Relaxed structures: I4mm Pb2ZrTiO6(100) [perovskite (110)] on F-43m TiPtGe(110)

1 cell of Pb2ZrTiO6(100) on 2 of TiPtGe(110), with [010] along [001]; the film is strained by +4.5% and +1.3% in the plane and −1.5% along its normal. The learned potential PET-MAD placed the film on the substrate, for up to three pairs of terminations. DFT then relaxed up to 6 Å on each side of the interface, with the rest of the substrate held and the rest of the film rigid, and the same atoms of each slab alone.

The interface (22 Ge, 42 O, 14 Pb, 22 Pt, 29 Ti and 7 Zr atoms), relaxed in r2SCAN+rVV10:
136
Lattice="0 5.937 0 -8.3962 0 0 0 0 56" pbc="T T F"
Ge -4.197 2.986 7.01
Ge 0.001 2.986 7.01
Ti -8.394 5.911 7.102
Ti -4.196 5.911 7.102
Pt -6.296 4.435 7.175
Pt -2.098 4.435 7.175
Ti -6.296 2.956 9.131
Ti -2.098 2.956 9.131
Ge -6.296 0.022 9.17
Ge -2.098 0.022 9.17
Pt -4.2 1.472 9.166
Pt -0.002 1.472 9.166
Pt -6.299 4.459 11.236
Pt -2.101 4.459 11.236
Ti -4.197 0.004 11.25
Ti 0.001 0.004 11.25
Ge -4.198 2.973 11.251
Ge 0 2.973 11.251
Ge -6.297 0 13.335
Ge -2.099 0 13.335
Pt -4.198 1.484 13.335
Pt 0 1.484 13.335
Ti -6.297 2.969 13.335
Ti -2.099 2.969 13.335
Ti -4.198 0 15.434
Ti 0 0 15.434
Ge -4.198 2.969 15.434
Ge 0 2.969 15.434
Pt -6.297 4.453 15.434
Pt -2.099 4.453 15.434
Ge -6.297 0 17.533
Ge -2.099 0 17.533
Pt -4.198 1.484 17.533
Pt 0 1.484 17.533
Ti -6.297 2.969 17.533
Ti -2.099 2.969 17.533
Ti -4.198 0 19.632
Ti 0 0 19.632
Ge -4.198 2.969 19.632
Ge 0 2.969 19.632
Pt -6.297 4.453 19.632
Pt -2.099 4.453 19.632
Ge -6.297 0 21.731
Ge -2.099 0 21.731
Pt -4.198 1.484 21.731
Pt 0 1.484 21.731
Ti -6.297 2.969 21.731
Ti -2.099 2.969 21.731
Ti -8.395 0.009 23.838
Ge -8.395 2.977 23.82
Ge -4.197 2.982 23.817
Pt -6.301 4.457 23.823
Pt -2.094 4.457 23.82
Ti -4.197 5.934 23.822
Ge -6.319 0.031 25.905
Ge -2.073 0.033 25.899
Pt -8.393 1.505 25.916
Pt -4.196 1.491 25.898
Ti -6.316 2.961 25.937
Ti -2.077 2.962 25.932
Ge -4.196 3.059 27.926
Pt -6.265 4.478 27.926
Pt -2.136 4.484 27.918
Ti -4.195 0.067 27.98
Ge 0 2.92 28.142
Ti -0.004 5.912 28.117
O -4.19 1.419 29.257
O -8.388 0.079 29.95
Pb -2.102 4.624 30.741
Pb -6.441 4.721 30.751
Zr -0.122 1.886 30.93
O -2.089 2.147 31.027
Ti -4.364 1.909 31.108
O -6.224 2.09 31.073
O -8.31 3.75 31.993
O -4.133 3.464 32.141
O -4.183 0.485 32.185
O -8.364 0.654 32.589
Ti -0.134 5.03 33.617
Pb -6.521 2.221 33.681
O -1.974 4.78 33.717
Zr -4.322 4.952 33.673
Pb -2.254 2.221 33.757
O -6.313 4.747 33.765
O -8.353 3.23 34.837
O -4.075 3.28 35.048
O -4.036 0.444 35.089
O -8.316 0.188 35.178
O -6.165 1.841 36.445
O -2.07 1.775 36.447
Ti -4.346 2.006 36.448
Zr -0.103 1.975 36.447
Pb -2.372 5.256 36.447
Pb -6.689 5.045 36.453
O -8.273 0.312 37.847
O -4.036 0.439 37.797
O -4.077 3.281 37.844
O -8.234 3.413 37.889
Pb -6.57 2.288 39.247
O -6.268 4.743 39.246
O -1.967 4.809 39.245
Zr -4.301 4.944 39.246
Ti -0.148 4.975 39.247
Pb -2.491 2.077 39.252
O -8.275 0.312 40.643
O -4.075 3.28 40.646
O -8.234 3.408 40.596
O -4.036 0.444 40.688
O -6.165 1.841 42.044
O -2.07 1.775 42.045
Ti -4.346 2.006 42.046
Zr -0.103 1.975 42.045
Pb -2.372 5.256 42.046
Pb -6.689 5.045 42.051
O -8.273 0.312 43.445
O -4.036 0.439 43.396
O -4.077 3.281 43.442
O -8.234 3.413 43.487
Pb -6.519 2.321 44.718
O -1.996 4.809 44.83
Zr -4.237 4.922 44.826
O -6.235 4.713 44.906
Ti -0.164 5 44.867
Pb -2.311 2.227 45.006
O -8.324 3.307 45.967
O -8.276 0.147 46.341
O -4.092 0.426 46.322
O -4.026 3.364 46.386
O -1.879 1.723 47.524
Ti -4.507 1.831 47.477
O -6.363 1.844 47.594
Pb -6.622 5.111 47.553
Zr -0.002 2.364 47.659
Pb -2.471 5.576 48.034
O -8.292 3.994 48.666
O -4.027 1.093 48.976

The strained slab of I4mm Pb2ZrTiO6(100) [perovskite (110)] alone (42 O, 14 Pb, 7 Ti and 7 Zr atoms), relaxed in r2SCAN+rVV10:
70
Lattice="0 5.937 0 -8.3962 0 0 0 0 33.6" pbc="T T F"
O -4.05 2.724 7.064
O -0.022 5.828 7.501
Pb -2.588 4.27 7.953
O -6.396 2.014 8.416
Pb -6.679 4.746 8.422
Zr -0.053 1.541 8.523
Ti -4.548 1.995 8.561
O -1.879 2.267 8.564
O -4.164 0.363 9.519
O -4.138 3.353 9.775
O -8.136 3.66 9.772
O -8.299 0.567 10.204
Zr -4.268 5.059 11.149
O -2.006 4.733 11.184
Ti -0.172 4.934 11.22
Pb -2.355 2.241 11.26
Pb -6.511 2.377 11.256
O -6.236 4.797 11.269
O -8.299 3.314 12.464
O -4.029 0.457 12.644
O -4.068 3.292 12.602
O -8.343 0.172 12.757
O -2.063 1.787 14.002
O -6.158 1.853 14
Ti -4.339 2.019 14.003
Zr -0.097 1.988 14.001
Pb -6.683 5.058 14.008
Pb -2.365 5.269 14.002
O -8.266 0.324 15.402
O -4.029 0.452 15.352
O -4.071 3.293 15.399
O -8.227 3.425 15.443
Pb -2.485 2.089 16.807
Pb -6.563 2.3 16.802
O -6.261 4.756 16.801
O -1.96 4.822 16.799
Zr -4.295 4.956 16.801
Ti -0.141 4.987 16.802
O -8.268 0.325 18.198
O -4.029 0.457 18.243
O -4.068 3.292 18.201
O -8.227 3.42 18.151
O -2.063 1.787 19.6
O -6.158 1.853 19.599
Ti -4.339 2.019 19.601
Zr -0.097 1.988 19.6
Pb -6.683 5.058 19.606
Pb -2.365 5.269 19.601
O -8.266 0.324 21
O -4.029 0.452 20.951
O -4.071 3.293 20.997
O -8.227 3.425 21.042
Pb -6.512 2.333 22.273
O -1.989 4.822 22.385
Zr -4.23 4.934 22.38
Ti -0.157 5.012 22.422
O -6.228 4.726 22.461
Pb -2.304 2.24 22.561
O -8.317 3.32 23.522
O -8.269 0.159 23.896
O -4.085 0.438 23.877
O -4.019 3.376 23.941
Ti -4.501 1.844 25.032
O -1.872 1.736 25.079
O -6.356 1.856 25.149
Pb -6.615 5.123 25.108
Zr -8.392 2.376 25.214
Pb -2.464 5.588 25.588
O -8.285 4.006 26.221
O -4.02 1.105 26.531
